Relaxed structures: Ia-3 Y2O3(110) on R3m RbIO3(11-20)

2 cells of Y2O3(110) on 6 of RbIO3(11-20), with [001] along [1-100]; the film is strained by +3.5% and +3.3% in the plane and −2.5% along its normal. The learned potential PET-MAD placed the film on the substrate, for up to three pairs of terminations. DFT then relaxed up to 6 Å on each side of the interface, with the rest of the substrate held and the rest of the film rigid, and the same atoms of each slab alone.

The interface (36 I, 228 O, 36 Rb and 80 Y atoms), relaxed in r2SCAN+rVV10:
380
Lattice="-8.9235 6.3239 0 -8.9632 -12.6478 0 0 0 50.4" pbc="T T F"
O -11.156 -10.907 6.965
O -15.611 -4.583 6.965
O -11.143 -4.583 6.965
O -6.675 -4.583 6.965
O -11.13 1.741 6.965
O -6.661 1.741 6.965
I -15.559 -6.052 8.025
I -11.091 -6.052 8.025
I -6.623 -6.052 8.025
I -11.078 0.272 8.025
I -6.609 0.272 8.025
I -2.141 0.272 8.025
O -13.761 -6.41 8.09
O -9.293 -6.41 8.09
O -4.825 -6.41 8.09
O -9.28 -0.086 8.09
O -4.811 -0.086 8.09
O -0.343 -0.086 8.09
Rb -13.396 -9.424 8.174
Rb -8.928 -9.424 8.174
Rb -13.383 -3.1 8.174
Rb -8.915 -3.1 8.174
Rb -4.446 -3.1 8.174
Rb -8.901 3.224 8.174
O -15.791 -5.24 9.645
O -11.323 -5.24 9.645
O -6.855 -5.24 9.645
O -11.31 1.084 9.645
O -6.841 1.084 9.645
O -2.373 1.084 9.645
O -11.268 -8.297 9.815
O -6.799 -8.297 9.815
O -11.255 -1.973 9.815
O -6.786 -1.973 9.815
O -2.318 -1.973 9.815
O -6.773 4.351 9.815
O -9.312 -9.658 11.246
I -11.135 -9.432 11.248
O -13.767 -3.334 11.246
O -9.299 -3.334 11.246
O -4.83 -3.334 11.246
I -15.59 -3.108 11.248
I -11.121 -3.108 11.248
I -6.653 -3.108 11.248
O -9.286 2.99 11.246
O -4.817 2.99 11.246
I -11.108 3.216 11.248
I -6.64 3.216 11.248
Rb -13.449 -6.386 11.259
Rb -8.98 -6.386 11.259
Rb -13.436 -0.062 11.259
Rb -8.967 -0.062 11.259
Rb -4.499 -0.062 11.259
Rb -8.954 6.262 11.259
O -11.282 -8.237 12.632
O -6.813 -8.237 12.632
O -11.269 -1.913 12.632
O -6.8 -1.913 12.632
O -2.332 -1.913 12.632
O -6.787 4.411 12.632
O -15.743 -5.075 13.031
O -11.275 -5.075 13.031
O -6.807 -5.075 13.031
O -11.262 1.249 13.031
O -6.794 1.249 13.031
O -2.325 1.249 13.031
Rb -8.956 -9.485 14.41
O -13.794 -6.456 14.41
O -9.326 -6.456 14.41
O -4.858 -6.456 14.41
I -15.597 -6.245 14.41
I -11.128 -6.245 14.41
I -6.66 -6.245 14.41
Rb -13.411 -3.161 14.41
Rb -8.943 -3.161 14.41
Rb -4.474 -3.161 14.41
O -9.313 -0.133 14.41
O -4.844 -0.133 14.41
O -0.376 -0.133 14.41
I -11.115 0.079 14.41
I -6.647 0.079 14.41
I -2.178 0.079 14.41
Rb -8.929 3.163 14.41
Rb -4.461 3.163 14.41
O -15.743 -5.075 15.789
O -11.275 -5.075 15.789
O -6.807 -5.075 15.789
O -11.262 1.249 15.789
O -6.794 1.249 15.789
O -2.325 1.249 15.789
O -11.282 -8.237 16.188
O -6.813 -8.237 16.188
O -11.269 -1.913 16.188
O -6.8 -1.913 16.188
O -2.332 -1.913 16.188
O -6.787 4.411 16.188
O -9.333 -9.618 17.567
I -11.135 -9.407 17.567
I -6.667 -9.407 17.567
Rb -13.418 -6.323 17.567
Rb -8.949 -6.323 17.567
Rb -4.481 -6.323 17.567
O -13.788 -3.295 17.567
O -9.319 -3.295 17.567
O -4.851 -3.295 17.567
I -11.122 -3.083 17.567
I -6.653 -3.083 17.567
I -2.185 -3.083 17.567
Rb -8.936 0.001 17.567
Rb -4.468 0.001 17.567
Rb 0.001 0.001 17.567
O -9.306 3.029 17.567
O -4.838 3.029 17.567
I -6.64 3.241 17.567
O -11.282 -8.237 18.947
O -6.813 -8.237 18.947
O -11.269 -1.913 18.947
O -6.8 -1.913 18.947
O -2.332 -1.913 18.947
O -6.787 4.411 18.947
O -15.743 -5.075 19.345
O -11.275 -5.075 19.345
O -6.807 -5.075 19.345
O -11.262 1.249 19.345
O -6.794 1.249 19.345
O -2.325 1.249 19.345
O -4.787 -6.531 20.568
Rb -8.908 -3.177 20.588
Rb -4.442 -3.237 20.586
O -9.194 0.119 20.64
I -11.133 -6.245 20.723
Rb -13.4 -3.134 20.654
O -4.828 -0.219 20.668
I -6.621 0.083 20.722
Rb -8.93 3.2 20.729
Rb -8.949 -9.489 20.785
O -9.333 -6.503 20.766
O -13.815 -6.416 20.827
I -15.628 -6.205 20.773
I -6.557 -6.215 20.754
O -0.411 -0.069 20.829
I -11.016 0.111 20.762
I -2.222 0.124 20.774
Rb -4.519 3.183 20.797
O -15.805 -4.994 22.106
O -11.276 -5.021 22.052
O -6.476 -4.965 22.065
O -6.662 1.261 22.099
O -11.228 1.293 22.155
O -2.414 1.293 22.154
O -2.507 -2.127 22.333
O -10.628 -1.595 22.325
O -7.132 4.512 22.642
O -6.075 -8.458 22.786
O -11.435 -8.302 22.786
O -9.091 -3.566 23.385
O -6.781 -1.879 23.42
Rb -8.777 0.293 23.607
Rb -13.336 -5.53 23.722
I -10.747 -2.873 23.744
O -5.047 3.192 23.732
Rb -9.016 -12.358 23.86
I -2.259 -2.956 23.904
Rb -13.26 -0.064 24.047
O -9.395 3.166 23.973
Rb -9.575 -6.39 24.125
I -6.888 -3.474 24.246
Rb -4.993 0.088 24.226
I -11.698 -9.22 24.323
I -6.625 3.898 24.274
I -6.554 -9.062 24.469
O -9.914 -9.49 24.726
O -5.067 -3.622 24.662
O -7.125 -7.376 24.927
O -15.237 -7.074 24.93
O -2.429 -1.434 24.902
O -10.304 -1.585 24.988
O -13.756 -2.721 25.121
O -10.923 -4.219 25.194
O -12.147 -7.788 25.36
O -7.359 -3.109 25.989
O -7.303 -9.544 26.497
O -7.515 0.098 26.553
O -5.847 3.436 26.628
Y -12.078 -3.472 26.817
O -0.488 0.237 26.75
Y -13.99 -7.101 26.935
Y -9.667 -0.528 26.933
Y -2.643 -0.363 26.878
Y -9.545 -10.127 26.967
O -5.661 -5.867 27.036
Y -5.173 -3.734 27.029
O -13.66 -4.926 27.086
O -4.642 -1.427 27.109
O -2.847 1.831 27.063
Y -7.399 -7.277 27.212
O -9.809 1.602 27.153
Y -7.571 2.168 27.205
O -9.544 -7.951 27.333
O -11.72 -1.385 27.41
Y -6.372 -0.868 28.309
O -10.845 -4.402 28.441
Y -15.274 -4.144 28.414
O -12.629 -7.793 28.516
O -3.695 -4.435 28.532
O -15.359 -6.524 28.635
O -1.931 -1.377 28.604
Y -13.227 -0.356 28.631
Y -4.273 2.657 28.585
O -6.457 -3.21 28.732
O -8.722 -1.389 28.719
Y -8.671 5.829 28.688
O -6.182 -8.155 28.838
O -8.313 -5.881 28.843
Y -8.684 -3.694 28.794
O -6.24 1.399 28.804
O -8.336 3.557 28.816
O -8.547 -10.758 28.887
Y -10.483 -6.781 28.862
Y -10.523 2.718 28.922
O -2.979 1.638 30.139
Y -13.833 -6.818 30.302
O -14.011 -4.436 30.27
Y -4.903 -3.587 30.337
O -11.904 -1.522 30.26
O -5.097 -1.215 30.283
O -9.4 1.36 30.423
O -9.415 -8.091 30.454
Y -7.321 -7.015 30.543
Y -11.807 -3.816 30.51
Y -2.865 -0.673 30.547
Y -7.305 2.497 30.538
O -5.246 -5.894 30.618
O -5.222 3.547 30.587
Y -9.743 -10.367 30.739
Y -9.763 -0.887 30.723
O -11.677 -6.14 30.784
O -9.548 -3.276 30.755
O -0.632 -0.067 30.767
O -2.746 -2.975 30.858
Y -13.055 -0.903 32.117
Y -4.111 2.259 32.117
O -14.995 -6.405 32.173
O -8.454 -5.892 32.171
O -6.052 -3.243 32.173
O -8.434 3.594 32.171
O -6.36 -8.091 32.281
Y -10.378 -7.22 32.337
Y -14.875 -4.03 32.341
Y -5.932 -0.869 32.341
O -6.34 1.394 32.281
Y -10.358 2.266 32.337
O -8.224 -10.719 32.395
O -8.204 -1.233 32.395
O -10.987 -9.474 32.505
O -12.667 -3.133 32.505
O -10.967 0.012 32.505
O -3.724 0.029 32.505
Y -17.225 -6.779 32.559
Y -8.281 -3.617 32.559
Y -7.196 -6.755 33.938
O -11.819 -6.335 33.853
O -4.898 -6.129 33.928
O -2.875 -3.173 33.853
Y -7.176 2.731 33.938
O -4.878 3.357 33.928
O -9.888 -3.006 34.076
O -0.945 0.156 34.076
Y -9.572 -10.162 34.162
Y -14.031 -6.999 34.164
Y -5.088 -3.837 34.164
Y -9.552 -0.676 34.162
O -9.233 -7.829 34.251
O -9.213 1.657 34.251
O -14.223 -4.706 34.399
Y -11.926 -4.08 34.388
O -5.28 -1.544 34.399
Y -2.982 -0.918 34.388
O -7.302 -4.498 34.474
O -7.282 4.988 34.474
O -8.157 -10.846 35.82
O -6.457 -7.702 35.821
Y -10.839 -7.217 35.767
O -8.137 -1.36 35.82
O -6.437 1.784 35.821
Y -10.819 2.269 35.767
O -10.922 -9.6 35.93
O -10.902 -0.114 35.93
Y -8.745 -3.615 35.989
O -12.763 -2.742 36.044
Y -13.171 -0.48 35.987
O -3.819 0.419 36.044
Y -4.228 2.682 35.987
Y -8.726 5.871 35.989
O -13.072 -7.59 36.154
O -10.667 -4.943 36.156
O -4.128 -4.428 36.154
Y -14.993 -3.608 36.209
O -1.723 -1.781 36.156
Y -6.05 -0.446 36.209
O -7.435 -4.688 37.502
O -7.415 4.798 37.502
Y -9.393 -9.95 37.588
O -9.558 -7.58 37.581
Y -9.373 -0.465 37.588
O -9.538 1.906 37.581
O -13.88 -4.929 37.72
O -4.936 -1.767 37.72
Y -7.333 -6.997 37.812
Y -11.791 -3.837 37.812
Y -2.848 -0.675 37.812
Y -7.313 2.489 37.812
O -9.705 -2.743 37.903
O -0.762 0.419 37.903
Y -14.215 -7.208 38.035
O -5.107 -6.418 38.045
Y -5.271 -4.046 38.035
O -5.087 3.068 38.045
O -7.229 -9.309 38.123
O -7.209 0.177 38.123
Y -8.579 -4.068 39.41
Y -8.559 5.418 39.41
O -10.567 -9.573 39.463
O -12.925 -2.711 39.454
O -10.547 -0.088 39.463
O -3.981 0.451 39.454
Y -10.416 -7.186 39.608
O -10.839 -4.94 39.575
Y -14.852 -4.075 39.623
O -1.896 -1.778 39.575
Y -5.909 -0.913 39.623
Y -10.396 2.3 39.608
O -12.68 -7.559 39.676
O -3.737 -4.397 39.676
Y -12.765 -9.914 39.813
O -15.439 -6.305 39.782
O -8.188 -6.307 39.819
O -6.496 -3.143 39.782
Y -12.745 -0.428 39.813
O -8.168 3.179 39.819
O -7.425 -9.541 41.158
Y -11.714 -3.599 41.247
O -9.425 -2.94 41.151
Y -2.771 -0.437 41.247
O -7.405 -0.055 41.158
O -0.481 0.222 41.151
O -5.432 -6.122 41.386
O -5.412 3.364 41.386
Y -9.621 -10.156 41.518
O -13.721 -4.643 41.543
O -4.778 -1.481 41.543
Y -9.601 -0.671 41.518
Y -14.018 -6.928 41.571
Y -5.074 -3.766 41.571
O -9.787 -7.847 41.681
O -9.767 1.639 41.681
Y -7.474 -7.207 41.797
O -11.831 -1.334 41.843
O -2.888 1.828 41.843
Y -7.455 2.279 41.797
O -15.553 -6.346 42.969
O -10.919 -4.565 43.046
Y -15.476 -4.057 42.976
O -6.61 -3.184 42.969
O -1.976 -1.403 43.046
Y -6.533 -0.895 42.976
O -12.518 -7.786 43.138
O -3.574 -4.624 43.138
Y -8.726 -3.603 43.112
Y -13.279 -0.422 43.118
Y -4.335 2.74 43.118
Y -8.706 5.883 43.112
O -8.467 -5.897 43.237
O -8.447 3.589 43.237
O -5.973 -8.21 43.316
Y -10.568 -6.623 43.284
O -5.953 1.276 43.316
Y -10.548 2.862 43.284
O -8.699 -10.832 43.4
O -8.679 -1.346 43.4

The strained slab of Ia-3 Y2O3(110) alone (120 O and 80 Y atoms), relaxed in r2SCAN+rVV10:
200
Lattice="-8.9235 6.3239 0 -8.9632 -12.6478 0 0 0 30.24" pbc="T T F"
O -7.421 -9.51 6.742
O -7.401 -0.024 6.742
O -9.457 -3.011 6.809
O -0.514 0.151 6.809
O -5.731 -5.952 7.011
Y -11.587 -3.514 6.969
Y -2.644 -0.352 6.969
O -5.711 3.534 7.011
Y -9.471 -10.204 7.123
Y -14.017 -7.035 7.136
O -13.485 -4.815 7.066
Y -5.074 -3.873 7.136
O -4.542 -1.653 7.066
Y -9.451 -0.718 7.123
O -9.683 -7.986 7.332
Y -7.468 -7.372 7.28
O -11.753 -1.441 7.35
O -9.663 1.5 7.332
O -2.81 1.721 7.35
Y -7.448 2.114 7.28
Y -15.203 -4.082 8.417
Y -6.259 -0.92 8.417
O -12.629 -7.699 8.593
O -3.686 -4.538 8.593
O -15.339 -6.446 8.693
O -10.883 -4.552 8.684
O -6.396 -3.284 8.693
O -1.94 -1.39 8.684
Y -13.235 -0.467 8.686
Y -4.291 2.695 8.685
Y -8.696 -3.694 8.779
Y -8.677 5.791 8.779
O -6.202 -8.135 8.926
O -8.32 -5.951 8.896
O -6.183 1.351 8.926
O -8.3 3.534 8.896
O -8.556 -10.816 8.99
Y -10.474 -6.831 8.997
O -8.537 -1.331 8.99
Y -10.454 2.655 8.997
O -11.913 -1.546 10.304
O -2.969 1.616 10.304
Y -13.825 -6.796 10.435
O -14.005 -4.443 10.375
Y -4.882 -3.634 10.435
O -5.062 -1.281 10.375
O -9.403 -8.127 10.549
O -9.383 1.359 10.549
Y -7.317 -7.018 10.634
Y -7.297 2.468 10.634
O -5.235 -5.924 10.689
Y -11.788 -3.852 10.653
Y -2.845 -0.69 10.653
O -5.215 3.562 10.689
Y -9.751 -10.402 10.848
Y -9.731 -0.916 10.848
O -11.694 -6.195 10.93
O -9.56 -3.275 10.861
O -2.75 -3.033 10.93
O -0.617 -0.113 10.861
Y -13.05 -0.922 12.22
Y -4.107 2.24 12.22
O -14.991 -6.424 12.275
O -8.45 -5.911 12.273
O -6.047 -3.262 12.275
O -8.43 3.575 12.273
O -6.356 -8.11 12.384
Y -10.374 -7.239 12.439
Y -14.871 -4.049 12.443
Y -5.928 -0.888 12.443
O -6.336 1.375 12.384
Y -10.354 2.247 12.439
O -8.22 -10.738 12.497
O -8.2 -1.252 12.497
O -10.983 -9.493 12.607
O -12.663 -3.152 12.607
O -10.963 -0.007 12.607
O -3.72 0.01 12.607
Y -8.277 -3.636 12.661
Y -8.257 5.849 12.661
Y -7.191 -6.774 14.04
O -11.814 -6.354 13.955
O -4.894 -6.148 14.031
O -2.871 -3.192 13.955
Y -7.172 2.712 14.04
O -4.874 3.338 14.031
O -9.883 -3.025 14.178
O -0.94 0.137 14.178
Y -9.568 -10.181 14.264
Y -14.027 -7.018 14.266
Y -5.084 -3.856 14.266
Y -9.548 -0.695 14.264
O -9.229 -7.848 14.353
O -9.209 1.638 14.353
O -14.219 -4.725 14.501
Y -11.921 -4.099 14.49
O -5.276 -1.563 14.501
Y -2.978 -0.937 14.49
O -7.298 -4.517 14.576
O -7.278 4.969 14.576
O -8.153 -10.865 15.922
O -6.452 -7.721 15.924
Y -10.834 -7.236 15.869
O -8.133 -1.379 15.922
O -6.432 1.765 15.924
Y -10.815 2.25 15.869
O -10.918 -9.619 16.032
O -10.898 -0.133 16.032
Y -8.741 -3.634 16.091
O -12.758 -2.761 16.147
Y -13.167 -0.499 16.09
O -3.815 0.4 16.147
Y -4.223 2.663 16.09
Y -8.721 5.852 16.091
O -13.067 -7.609 16.256
O -10.662 -4.962 16.258
O -4.124 -4.447 16.256
Y -14.989 -3.627 16.311
O -1.719 -1.8 16.258
Y -6.045 -0.465 16.311
O -7.431 -4.707 17.604
O -7.411 4.779 17.604
Y -9.389 -9.97 17.69
O -9.554 -7.599 17.683
Y -9.369 -0.484 17.69
O -9.534 1.887 17.683
O -13.876 -4.948 17.822
O -4.932 -1.786 17.822
Y -7.329 -7.016 17.914
Y -11.787 -3.856 17.915
Y -2.844 -0.694 17.915
Y -7.309 2.47 17.914
O -9.701 -2.762 18.006
O -0.758 0.4 18.006
Y -14.21 -7.227 18.137
O -5.103 -6.437 18.148
Y -5.267 -4.066 18.137
O -5.083 3.049 18.148
O -7.225 -9.328 18.225
O -7.205 0.158 18.225
Y -8.575 -4.087 19.512
Y -8.555 5.399 19.512
O -10.562 -9.593 19.565
O -12.92 -2.73 19.556
O -10.542 -0.107 19.565
O -3.977 0.432 19.556
Y -10.412 -7.205 19.71
O -10.835 -4.959 19.678
Y -14.848 -4.094 19.725
O -1.892 -1.797 19.678
Y -5.904 -0.932 19.725
Y -10.392 2.281 19.71
O -12.676 -7.578 19.778
O -3.732 -4.416 19.778
Y -12.761 -9.933 19.915
O -15.435 -6.324 19.885
O -8.184 -6.326 19.921
O -6.492 -3.162 19.885
Y -12.741 -0.447 19.915
O -8.164 3.16 19.921
O -7.42 -9.56 21.26
Y -11.71 -3.618 21.349
O -9.42 -2.959 21.253
Y -2.767 -0.456 21.349
O -7.4 -0.074 21.26
O -0.477 0.203 21.253
O -5.428 -6.141 21.488
O -5.408 3.345 21.488
Y -9.617 -10.175 21.621
O -13.717 -4.662 21.645
O -4.774 -1.5 21.645
Y -9.597 -0.69 21.621
Y -14.013 -6.947 21.673
Y -5.07 -3.785 21.673
O -9.783 -7.866 21.783
O -9.763 1.62 21.783
Y -7.47 -7.226 21.899
O -11.827 -1.353 21.945
O -2.884 1.809 21.945
Y -7.45 2.26 21.899
O -15.549 -6.365 23.071
O -10.915 -4.584 23.148
Y -15.472 -4.076 23.078
O -6.606 -3.203 23.071
O -1.971 -1.423 23.148
Y -6.528 -0.914 23.078
O -12.513 -7.805 23.24
O -3.57 -4.643 23.24
Y -8.721 -3.622 23.214
Y -13.274 -0.441 23.22
Y -4.331 2.721 23.22
Y -8.702 5.864 23.214
O -8.463 -5.916 23.339
O -8.443 3.57 23.339
O -5.969 -8.229 23.418
Y -10.564 -6.642 23.386
O -5.949 1.257 23.418
Y -10.544 2.843 23.386
O -8.694 -10.851 23.502
O -8.675 -1.365 23.502
